Relaxed structures: R-3m PdCoO2(01-12) on P63mc AlN(0001)A

4 cells of PdCoO2(01-12) on 8 of AlN(0001)A, with [01-1-1] along [11-20]; the film is strained by +1.1% and −4.7% in the plane and +1.4% along its normal. The learned potential PET-MAD placed the film on the substrate, for up to three pairs of terminations. DFT then relaxed up to 6 Å on each side of the interface, with the rest of the substrate held and the rest of the film rigid, and the same atoms of each slab alone.

The interface (72 Al, 20 Co, 72 N, 40 O and 20 Pd atoms), relaxed in r2SCAN+rVV10:
224
Lattice="6.2031 0 0 0 10.7442 0 0 0 48" pbc="T T F"
N 1.55 0.866 7.439
N 3.122 3.594 7.435
N 6.178 3.592 7.438
N 4.652 6.238 7.439
N 0.02 8.966 7.435
N 3.076 8.964 7.438
Al 4.651 4.475 7.885
Al 1.549 9.847 7.885
Al 0.213 1.912 7.971
Al 2.885 1.915 7.97
Al 1.548 4.227 7.971
Al 3.315 7.284 7.971
Al 5.987 7.287 7.97
Al 4.65 9.599 7.971
N 3.123 1.777 9.825
N 6.18 1.777 9.826
N 1.55 4.501 9.825
N 0.022 7.149 9.825
N 3.079 7.149 9.826
N 4.652 9.873 9.825
N 4.652 4.476 9.854
N 1.55 9.848 9.854
Al 1.55 0.866 10.4
Al 4.651 0.894 10.426
Al 3.126 3.595 10.4
Al 6.177 3.595 10.4
Al 4.652 6.238 10.4
Al 1.55 6.266 10.426
Al 0.024 8.967 10.4
Al 3.076 8.967 10.4
N 1.551 0.895 12.297
N 4.652 0.895 12.297
N 0 3.581 12.297
N 3.102 3.581 12.297
N 1.551 6.267 12.297
N 4.652 6.267 12.297
N 0 8.954 12.297
N 3.102 8.954 12.297
Al 0 1.791 12.885
Al 3.102 1.791 12.885
Al 1.551 4.477 12.885
Al 4.652 4.477 12.885
Al 0 7.163 12.885
Al 3.102 7.163 12.885
Al 1.551 9.849 12.885
Al 4.652 9.849 12.885
N 0 1.791 14.783
N 3.102 1.791 14.783
N 1.551 4.477 14.783
N 4.652 4.477 14.783
N 0 7.163 14.783
N 3.102 7.163 14.783
N 1.551 9.849 14.783
N 4.652 9.849 14.783
Al 1.551 0.895 15.371
Al 4.652 0.895 15.371
Al 0 3.581 15.371
Al 3.102 3.581 15.371
Al 1.551 6.267 15.371
Al 4.652 6.267 15.371
Al 0 8.954 15.371
Al 3.102 8.954 15.371
N 1.551 0.895 17.269
N 4.652 0.895 17.269
N 0 3.581 17.269
N 3.102 3.581 17.269
N 1.551 6.267 17.269
N 4.652 6.267 17.269
N 0 8.954 17.269
N 3.102 8.954 17.269
Al 0 1.791 17.857
Al 3.102 1.791 17.857
Al 1.551 4.477 17.857
Al 4.652 4.477 17.857
Al 0 7.163 17.857
Al 3.102 7.163 17.857
Al 1.551 9.849 17.857
Al 4.652 9.849 17.857
N 0 1.791 19.755
N 3.102 1.791 19.755
N 1.551 4.477 19.755
N 4.652 4.477 19.755
N 0 7.163 19.755
N 3.102 7.163 19.755
N 1.551 9.849 19.755
N 4.652 9.849 19.755
Al 1.551 0.895 20.343
Al 4.652 0.895 20.343
Al 0 3.581 20.343
Al 3.102 3.581 20.343
Al 1.551 6.267 20.343
Al 4.652 6.267 20.343
Al 0 8.954 20.343
Al 3.102 8.954 20.343
N 1.551 0.895 22.241
N 4.652 0.895 22.241
N 0 3.581 22.241
N 3.102 3.581 22.241
N 1.551 6.267 22.241
N 4.652 6.267 22.241
N 0 8.954 22.241
N 3.102 8.954 22.241
Al 0 1.791 22.829
Al 3.102 1.791 22.829
Al 1.551 4.477 22.829
Al 4.652 4.477 22.829
Al 0 7.163 22.829
Al 3.102 7.163 22.829
Al 1.551 9.849 22.829
Al 4.652 9.849 22.829
N 0.03 1.786 24.735
N 3.124 1.779 24.74
N 1.543 4.48 24.737
N 4.638 4.501 24.699
N 0.03 7.158 24.735
N 3.124 7.151 24.74
N 1.543 9.852 24.737
N 4.638 9.873 24.699
Al 3.111 3.579 25.285
Al 6.165 3.589 25.275
Al 3.111 8.951 25.285
Al 6.165 8.961 25.275
Al 1.578 0.893 25.351
Al 4.691 0.901 25.355
Al 1.578 6.265 25.351
Al 4.691 6.273 25.355
N 6.065 3.626 27.128
N 6.065 8.998 27.128
N 3.104 3.577 27.155
N 3.104 8.949 27.155
N 1.635 0.86 27.319
N 4.755 0.928 27.274
N 1.635 6.232 27.319
N 4.755 6.3 27.274
Al 1.486 4.38 27.697
Al 1.486 9.752 27.697
Al 3.204 1.829 27.845
Al 4.565 4.518 27.842
Al 3.204 7.202 27.844
Al 4.565 9.89 27.842
Al 0.149 1.913 27.886
Al 0.149 7.285 27.886
N 1.307 3.17 29.122
N 1.308 8.542 29.122
O 3.717 1.78 29.653
O 3.989 4.462 29.667
O 3.717 7.152 29.653
O 3.989 9.835 29.667
Pd 5.8 1.746 30.42
Co 2.615 3.098 30.407
Pd 5.8 7.118 30.421
Co 2.615 8.47 30.407
Co 2.782 0.403 30.494
Pd 5.943 4.447 30.461
Co 2.782 5.775 30.495
Pd 5.943 9.819 30.462
O 1.592 1.711 31.1
O 1.632 4.475 31.148
O 1.592 7.083 31.1
O 1.632 9.847 31.148
O 3.339 0.409 32.309
O 3.35 3.089 32.312
O 3.339 5.781 32.309
O 3.35 8.461 32.312
Pd 5.254 0.399 32.856
Co 2.167 1.751 32.891
Pd 5.247 3.087 32.917
Co 2.177 4.433 32.912
Pd 5.254 5.771 32.857
Co 2.167 7.123 32.891
Pd 5.247 8.459 32.917
Co 2.177 9.805 32.912
O 0.984 0.405 33.454
O 0.992 3.091 33.456
O 0.984 5.777 33.454
O 0.992 8.463 33.456
O 2.676 1.748 34.723
O 2.678 4.434 34.736
O 2.676 7.12 34.723
O 2.678 9.806 34.736
Co 1.493 0.405 35.277
Pd 4.595 1.747 35.276
Co 1.493 3.091 35.277
Pd 4.595 4.433 35.276
Co 1.493 5.777 35.277
Pd 4.595 7.119 35.276
Co 1.493 8.463 35.277
Pd 4.595 9.806 35.276
O 0.315 1.748 35.832
O 0.315 4.434 35.832
O 0.315 7.12 35.832
O 0.315 9.806 35.832
O 1.979 0.405 37.106
O 1.979 3.091 37.106
O 1.979 5.777 37.106
O 1.979 8.463 37.106
Pd 3.897 0.404 37.639
Pd 3.897 3.091 37.639
Pd 3.897 5.777 37.639
Pd 3.897 8.463 37.639
Co 0.805 1.747 37.669
Co 0.805 4.433 37.669
Co 0.805 7.119 37.669
Co 0.805 9.805 37.669
O 5.827 0.404 38.196
O 5.827 3.091 38.196
O 5.827 5.777 38.196
O 5.827 8.463 38.196
O 1.254 1.745 39.534
O 1.254 4.431 39.534
O 1.254 7.117 39.534
O 1.254 9.804 39.534
Co 6.192 0.403 40.002
Pd 3.231 1.746 39.988
Co 6.192 3.088 40.002
Pd 3.231 4.432 39.988
Co 6.192 5.775 40.002
Pd 3.231 7.118 39.988
Co 6.192 8.461 40.002
Pd 3.231 9.804 39.988
O 5.12 1.745 40.572
O 5.12 4.431 40.572
O 5.12 7.117 40.572
O 5.12 9.803 40.572

The strained slab of R-3m PdCoO2(01-12) alone (20 Co, 40 O and 20 Pd atoms), relaxed in r2SCAN+rVV10:
80
Lattice="6.2031 0 0 0 10.7442 0 0 0 24" pbc="T T F"
O 4.108 1.755 6.73
O 4.108 4.441 6.73
O 4.108 7.128 6.73
O 4.108 9.814 6.73
Co 3.026 0.413 7.284
Pd 5.999 1.755 7.294
Co 3.026 3.099 7.284
Pd 5.999 4.441 7.294
Co 3.026 5.785 7.284
Pd 5.999 7.127 7.294
Co 3.026 8.471 7.284
Pd 5.999 9.813 7.294
O 1.768 1.755 7.768
O 1.768 4.441 7.768
O 1.768 7.128 7.767
O 1.768 9.814 7.768
O 3.408 0.412 9.093
O 3.408 3.098 9.093
O 3.409 5.784 9.093
O 3.408 8.47 9.093
Pd 5.331 0.412 9.628
Co 2.223 1.755 9.612
Pd 5.331 3.098 9.628
Co 2.223 4.441 9.612
Pd 5.331 5.784 9.628
Co 2.223 7.127 9.612
Pd 5.331 8.47 9.628
Co 2.223 9.813 9.612
O 1.042 0.412 10.167
O 1.042 3.098 10.167
O 1.042 5.784 10.167
O 1.042 8.47 10.167
O 2.708 1.755 11.454
O 2.708 4.441 11.453
O 2.708 7.127 11.453
O 2.708 9.813 11.454
Co 1.53 0.412 12.002
Pd 4.631 1.754 12.001
Co 1.53 3.098 12.002
Pd 4.631 4.44 12.001
Co 1.53 5.784 12.002
Pd 4.631 7.126 12.001
Co 1.53 8.47 12.002
Pd 4.631 9.812 12.001
O 0.351 1.755 12.557
O 0.351 4.441 12.557
O 0.351 7.127 12.557
O 0.351 9.813 12.557
O 2.015 0.411 13.831
O 2.015 3.097 13.831
O 2.015 5.783 13.831
O 2.015 8.469 13.831
Pd 3.934 0.411 14.364
Co 0.841 1.754 14.394
Pd 3.934 3.097 14.364
Co 0.841 4.439 14.394
Pd 3.934 5.783 14.364
Co 0.841 7.126 14.394
Pd 3.934 8.469 14.364
Co 0.841 9.812 14.394
O 5.863 0.411 14.921
O 5.863 3.097 14.921
O 5.863 5.783 14.921
O 5.863 8.469 14.921
O 1.29 1.752 16.259
O 1.29 4.438 16.259
O 1.29 7.124 16.259
O 1.29 9.81 16.259
Co 0.025 0.409 16.727
Pd 3.268 1.752 16.713
Co 0.025 3.095 16.727
Pd 3.268 4.438 16.713
Co 0.025 5.781 16.727
Pd 3.268 7.124 16.713
Co 0.025 8.467 16.727
Pd 3.268 9.81 16.713
O 5.156 1.752 17.297
O 5.156 4.438 17.297
O 5.156 7.124 17.297
O 5.156 9.81 17.297

The interface (72 Al, 20 Co, 72 N, 40 O and 20 Pd atoms), relaxed in r2SCAN+rVV10:
224
Lattice="6.2031 0 0 0 10.7442 0 0 0 48" pbc="T T F"
Al 4.652 2.683 7.202
Al 1.55 8.056 7.202
N 4.652 1.018 8.043
N 3.21 3.516 8.046
N 6.093 3.517 8.047
N 1.55 6.39 8.043
N 0.108 8.888 8.046
N 2.991 8.889 8.047
N 1.548 0.893 8.288
N 4.65 6.265 8.288
Al 1.549 4.474 8.445
Al 4.651 9.846 8.445
Al 0.085 1.739 8.804
Al 3.015 1.738 8.803
Al 4.651 4.575 8.803
Al 3.187 7.111 8.804
Al 6.117 7.11 8.803
Al 1.55 9.947 8.803
N 1.549 4.475 10.461
N 4.651 9.847 10.461
N 3.11 1.794 10.667
N 6.194 1.795 10.667
N 4.651 4.465 10.667
N 0.009 7.166 10.667
N 3.092 7.167 10.667
N 1.549 9.837 10.667
Al 1.55 0.893 11.221
Al 4.651 0.88 11.203
Al 0.01 3.589 11.203
Al 3.088 3.586 11.201
Al 1.55 6.252 11.203
Al 4.652 6.265 11.221
Al 3.112 8.961 11.203
Al 6.19 8.958 11.201
N 1.551 0.895 13.097
N 4.652 0.895 13.097
N 0 3.581 13.097
N 3.102 3.581 13.097
N 1.551 6.267 13.097
N 4.652 6.267 13.097
N 0 8.954 13.097
N 3.102 8.954 13.097
Al 0 1.791 13.686
Al 3.102 1.791 13.686
Al 1.551 4.477 13.686
Al 4.652 4.477 13.686
Al 0 7.163 13.686
Al 3.102 7.163 13.686
Al 1.551 9.849 13.686
Al 4.652 9.849 13.686
N 0 1.791 15.583
N 3.102 1.791 15.583
N 1.551 4.477 15.583
N 4.652 4.477 15.583
N 0 7.163 15.583
N 3.102 7.163 15.583
N 1.551 9.849 15.583
N 4.652 9.849 15.583
Al 1.551 0.895 16.172
Al 4.652 0.895 16.172
Al 0 3.581 16.172
Al 3.102 3.581 16.172
Al 1.551 6.267 16.172
Al 4.652 6.267 16.172
Al 0 8.954 16.172
Al 3.102 8.954 16.172
N 1.551 0.895 18.069
N 4.652 0.895 18.069
N 0 3.581 18.069
N 3.102 3.581 18.069
N 1.551 6.267 18.069
N 4.652 6.267 18.069
N 0 8.954 18.069
N 3.102 8.954 18.069
Al 0 1.791 18.658
Al 3.102 1.791 18.658
Al 1.551 4.477 18.658
Al 4.652 4.477 18.658
Al 0 7.163 18.658
Al 3.102 7.163 18.658
Al 1.551 9.849 18.658
Al 4.652 9.849 18.658
N 0 1.791 20.555
N 3.102 1.791 20.555
N 1.551 4.477 20.555
N 4.652 4.477 20.555
N 0 7.163 20.555
N 3.102 7.163 20.555
N 1.551 9.849 20.555
N 4.652 9.849 20.555
Al 1.551 0.895 21.143
Al 4.652 0.895 21.143
Al 0 3.581 21.143
Al 3.102 3.581 21.143
Al 1.551 6.267 21.143
Al 4.652 6.267 21.143
Al 0 8.954 21.143
Al 3.102 8.954 21.143
N 1.551 0.895 23.041
N 4.652 0.895 23.041
N 0 3.581 23.041
N 3.102 3.581 23.041
N 1.551 6.267 23.041
N 4.652 6.267 23.041
N 0 8.954 23.041
N 3.102 8.954 23.041
Al 3.1 1.787 23.617
Al 1.545 4.483 23.64
Al 4.662 4.478 23.63
Al 3.093 7.147 23.63
Al 1.544 9.849 23.637
Al 4.669 9.849 23.629
Al 6.196 1.797 23.652
Al 0.008 7.171 23.675
N 3.078 1.782 25.493
N 1.547 4.481 25.518
N 4.686 4.491 25.508
N 3.077 7.117 25.509
N 4.704 9.843 25.502
N 1.561 9.865 25.532
N 6.174 1.798 25.567
N 0.01 7.188 25.61
Al 3.151 8.932 26.034
Al 1.535 0.912 26.067
Al 4.598 0.858 26.138
Al 3.11 3.594 26.062
Al 4.639 6.271 26.083
Al 0.028 3.613 26.188
Al 1.549 6.216 26.237
Al 0.026 9.003 26.243
N 3.184 8.88 27.824
N 3.233 3.558 27.87
N 1.49 0.944 28.038
N 4.516 0.949 28.002
N 4.622 6.291 28.009
N 6.163 3.557 28.081
N 1.506 6.324 28.146
N 0.284 8.977 28.205
Al 6.07 1.783 28.321
Al 6.165 7.208 28.417
Al 1.872 9.918 28.415
Al 3.035 1.896 28.483
Al 4.644 4.492 28.476
Al 3.065 7.216 28.485
O 2.593 10.146 30.15
O 2.751 2.074 30.276
O 2.794 4.772 30.306
O 2.772 7.474 30.28
Co 1.634 6.09 30.728
Pd 4.602 10.144 30.663
Co 1.535 0.757 30.783
Co 1.619 3.468 30.779
Co 1.505 8.789 30.782
Pd 4.681 2.101 30.858
Pd 4.668 4.776 30.932
Pd 4.684 7.466 30.872
O 0.401 2.128 31.32
O 0.431 4.781 31.312
O 0.4 7.422 31.316
O 0.322 10.149 31.29
O 2.029 0.737 32.585
O 2.059 3.428 32.612
O 2.055 6.125 32.598
O 2.035 8.817 32.579
Pd 3.961 0.733 33.141
Co 0.874 7.458 33.15
Pd 3.963 8.825 33.142
Co 0.846 10.149 33.141
Co 0.871 2.094 33.154
Pd 3.969 3.423 33.201
Co 0.885 4.781 33.15
Pd 3.965 6.133 33.202
O 5.882 0.75 33.705
O 5.901 3.437 33.716
O 5.9 6.12 33.715
O 5.884 8.805 33.705
O 1.362 2.09 34.988
O 1.363 4.778 34.99
O 1.362 7.467 34.986
O 1.36 10.15 34.975
Co 0.182 0.749 35.54
Pd 3.283 2.092 35.538
Co 0.182 3.435 35.54
Pd 3.283 4.778 35.538
Co 0.182 6.121 35.54
Pd 3.283 7.464 35.538
Co 0.182 8.807 35.54
Pd 3.283 10.15 35.538
O 5.207 2.092 36.094
O 5.207 4.778 36.094
O 5.207 7.464 36.094
O 5.207 10.15 36.094
O 0.667 0.749 37.368
O 0.667 3.435 37.368
O 0.667 6.121 37.368
O 0.667 8.807 37.368
Pd 2.586 0.749 37.901
Co 5.696 2.091 37.932
Pd 2.586 3.435 37.901
Co 5.696 4.777 37.932
Pd 2.586 6.121 37.901
Co 5.696 7.463 37.932
Pd 2.586 8.807 37.901
Co 5.696 10.149 37.932
O 4.515 0.749 38.459
O 4.515 3.435 38.459
O 4.515 6.121 38.459
O 4.515 8.807 38.459
O 6.145 2.09 39.796
O 6.145 4.776 39.796
O 6.145 7.462 39.796
O 6.145 10.148 39.796
Co 4.88 0.747 40.264
Pd 1.92 2.09 40.25
Co 4.88 3.433 40.264
Pd 1.92 4.776 40.25
Co 4.88 6.119 40.264
Pd 1.92 7.462 40.25
Co 4.88 8.805 40.264
Pd 1.92 10.148 40.25
O 3.808 2.09 40.834
O 3.808 4.776 40.834
O 3.808 7.462 40.834
O 3.808 10.148 40.834
